Relaxed crystal structures

Cu2MnTe3 (P21/m), relaxed in r2SCAN+rVV10:
{"group": "P2_1/m", "cell": {"a": 7.477, "b": 3.785, "c": 10.224, "beta": 103.55}, "sites": [["Cu", "2e", 0.0438, 0.25, 0.4275], ["Cu", "2e", 0.5875, 0.25, 0.0809], ["Mn", "2e", 0.2211, 0.25, 0.7048], ["Te", "2e", 0.5827, 0.25, 0.8266], ["Te", "2e", 0.7176, 0.25, 0.4862], ["Te", "2e", 0.9426, 0.25, 0.1676]]}

FeTa2S6 (Cm), relaxed in r2SCAN+rVV10:
{"group": "Cm", "cell": {"a": 5.59, "b": 9.678, "c": 6.384, "beta": 106.78}, "sites": [["Fe", "2a", 0, 0, 0], ["Ta", "4b", -0.0003, 0.3333, 0.0004], ["S", "2a", 0.6031, 0, 0.7535], ["S", "2a", 0.7646, 0, 0.2456], ["S", "4b", 0.0765, 0.1582, 0.754], ["S", "4b", 0.2392, 0.1582, 0.2468]]}

FeTa2S6 (P-31m), relaxed in r2SCAN+rVV10:
{"group": "P-31m", "cell": {"a": 5.949, "c": 5.792}, "sites": [["Fe", "1a", 0, 0, 0], ["Ta", "2c", "1/3", "2/3", 0], ["S", "6k", 0.3368, 0, 0.2493]]}

FeTa2S6 (C2/m), relaxed in r2SCAN+U+rVV10:
{"group": "C2/m", "cell": {"a": 6.037, "b": 10.427, "c": 5.765, "beta": 90.72}, "sites": [["Fe", "2a", 0, 0, 0], ["Ta", "4g", 0, 0.3292, 0], ["S", "4i", 0.3424, 0, 0.2433], ["S", "8j", 0.1722, 0.1719, 0.7488]]}

FeTa2S6 (P1), relaxed in r2SCAN+U+rVV10:
{"group": "P1", "cell": {"a": 5.831, "b": 5.841, "c": 6.432, "alpha": 72.25, "beta": 81.21, "gamma": 60.06}, "sites": [["Fe", "1a", 0, 0, 0], ["Ta", "1a", 0.362, 0.3197, 0.0252], ["Ta", "1a", 0.6906, 0.6807, 0.9719], ["S", "1a", 0.0177, 0.5716, 0.2506], ["S", "1a", 0.0345, 0.729, 0.7476], ["S", "1a", 0.3633, 0.0874, 0.7489], ["S", "1a", 0.3679, 0.9124, 0.2505], ["S", "1a", 0.6744, 0.4279, 0.7479], ["S", "1a", 0.6787, 0.2712, 0.2504]]}

CrP2Se6 (R3), relaxed in r2SCAN+rVV10:
{"group": "R3", "cell": {"a": 6.158, "c": 19.956}, "sites": [["Cr", "3a", 0, 0, 0], ["P", "3a", 0, 0, 0.2776], ["P", "3a", 0, 0, 0.3872], ["Se", "9b", 0.0027, 0.31, 0.0832], ["Se", "9b", 0.002, 0.6941, 0.916]]}

USe2Cl2 (C2/m), relaxed in r2SCAN+rVV10:
{"group": "C2/m", "cell": {"a": 6.82, "b": 13.014, "c": 6.811, "beta": 112.08}, "sites": [["U", "4g", 0, 0.1487, 0], ["Se", "4i", 0.1419, 0, 0.3467], ["Se", "4i", 0.3461, 0, 0.1377], ["Cl", "8j", 0.2751, 0.2895, 0.2469]]}

TiP2Se6 (R3), relaxed in r2SCAN+rVV10:
{"group": "R3", "cell": {"a": 6.348, "c": 19.896}, "sites": [["Ti", "3a", 0, 0, 0], ["P", "3a", 0, 0, 0.2775], ["P", "3a", 0, 0, 0.3873], ["Se", "9b", 0.021, 0.3155, 0.084], ["Se", "9b", 0.0214, 0.7082, 0.915]]}

Cu2MnTe3 (Pmmn), relaxed in r2SCAN+rVV10:
{"group": "Pmmn", "origin": 1, "cell": {"a": 11.955, "b": 3.913, "c": 6.235}, "sites": [["Mn", "2a", 0, 0, -0.0225], ["Cu", "4f", 0.3262, 0, 0.0049], ["Te", "2b", 0, 0.5, 0.2611], ["Te", "4f", 0.1701, 0, 0.7167]]}
